Relaxed point defects in Ba3SrO4 (Pm-3m)

Each is one defect in a periodic cell, named by the atoms that it adds and removes. Nearby atoms may have rearranged, and its site needn't be the most stable one. Unless it was free, the lattice is the bulk crystal's, which may come from another functional.

K in place of one Ba atom (Ba17KO24Sr6, charge -1), loosely relaxed in r2SCAN:
48
Lattice="-5.4619 -5.4619 5.4619 -5.4619 5.4619 5.4619 -5.4619 0 -10.9238" pbc="T T T"
O -5.478 -0.066 -8.359
Ba -8.142 0.067 -8.158
O -8.174 -2.701 -8.14
O -8.321 0.009 -5.473
O -2.942 0.007 -5.468
Sr -10.862 -5.359 -5.365
Ba -8.16 -2.703 -5.388
Sr -10.844 0.039 -5.355
Sr -5.428 0.122 -5.383
O -10.921 2.585 -5.448
Ba -8.134 2.766 -5.434
O -5.474 0.02 -2.871
O -10.932 0.078 -2.891
K -10.89 -2.708 -2.672
O -8.024 -2.699 -2.674
Ba -13.596 -0.006 -2.689
Ba -8.22 -0.012 -2.696
Ba -2.7 0.057 -2.728
Ba -10.891 2.75 -2.676
O -8.128 2.761 -2.673
O -5.438 -2.855 -0.014
Ba -8.165 -2.703 0.007
O -13.826 0.008 -0.005
O -8.374 0.007 0
O -2.846 0.013 -0.029
Sr -5.355 0.075 0.045
O -10.92 2.572 0
O -5.46 2.617 0.025
Ba -8.158 2.763 0.034
O -10.915 -2.813 0.118
Sr -10.871 0.021 0.079
O -5.472 -0.003 2.504
O -10.933 -0.002 2.602
Ba -5.408 -2.707 2.742
Ba -8.155 0.01 2.743
Ba -10.879 -2.695 2.814
O -8.142 -2.694 2.791
Ba -13.683 0.07 2.768
Ba -10.866 2.755 2.752
O -8.148 2.764 2.795
Ba -5.433 2.756 2.791
O -2.818 2.761 2.779
O -5.442 -2.83 5.381
O -8.318 0.005 5.441
Ba -8.098 -2.699 5.544
Sr -10.816 0.06 5.5
Ba -8.121 2.761 5.529
O -10.937 0.007 7.968

K in place of one Ba atom (Ba17KO24Sr6, charge +1), loosely relaxed in r2SCAN:
48
Lattice="-5.4619 -5.4619 5.4619 -5.4619 5.4619 5.4619 -5.4619 0 -10.9238" pbc="T T T"
O -8.173 -2.665 -8.104
O -8.235 -0.024 -5.534
O -3.071 -0.041 -5.5
Sr -10.757 0.31 -5.543
Ba -8.009 2.716 -5.45
Ba -8.222 -2.738 -5.391
O -10.896 2.708 -5.442
Sr -5.51 0.025 -5.131
O -10.953 -3.735 -4.75
O -10.955 -4.848 -3.695
O -10.901 0.27 -3.027
Ba -13.493 -0.026 -2.858
O -8.016 -2.668 -2.657
Ba -8.282 -0.001 -2.678
O -5.537 0.033 -2.694
Ba -2.72 0.039 -2.75
Ba -10.906 2.77 -2.706
O -8.19 2.827 -2.673
K -10.886 -2.487 -2.483
O -13.536 -0.042 -0.116
O -3.131 -0.046 -0.073
Sr -5.509 0.056 -0.116
Ba -8.254 -2.757 -0.008
O -8.428 -0.011 0.005
O -5.439 2.612 0
O -11.022 2.682 0.027
Ba -8.212 2.77 0
O -5.473 -2.884 0.073
O -10.904 -2.946 0.181
Sr -10.95 0.129 0.158
Ba -5.392 -2.716 2.588
Ba -2.668 0.072 2.641
Ba -5.453 2.692 2.587
O -11.057 0.045 2.678
Ba -8.152 -0.013 2.733
Ba -13.751 0.113 2.717
Ba -10.89 -2.645 2.809
O -5.433 -0.011 2.848
Ba -10.867 2.735 2.823
O -8.132 2.764 2.807
O -2.869 2.788 2.822
O -8.066 -2.714 2.872
O -8.372 -0.043 5.398
Ba -8.058 -2.827 5.52
Sr -10.825 0.012 5.465
Ba -8.139 2.779 5.45
O -10.924 0.017 8.057
Sr -10.555 -0.344 10.498
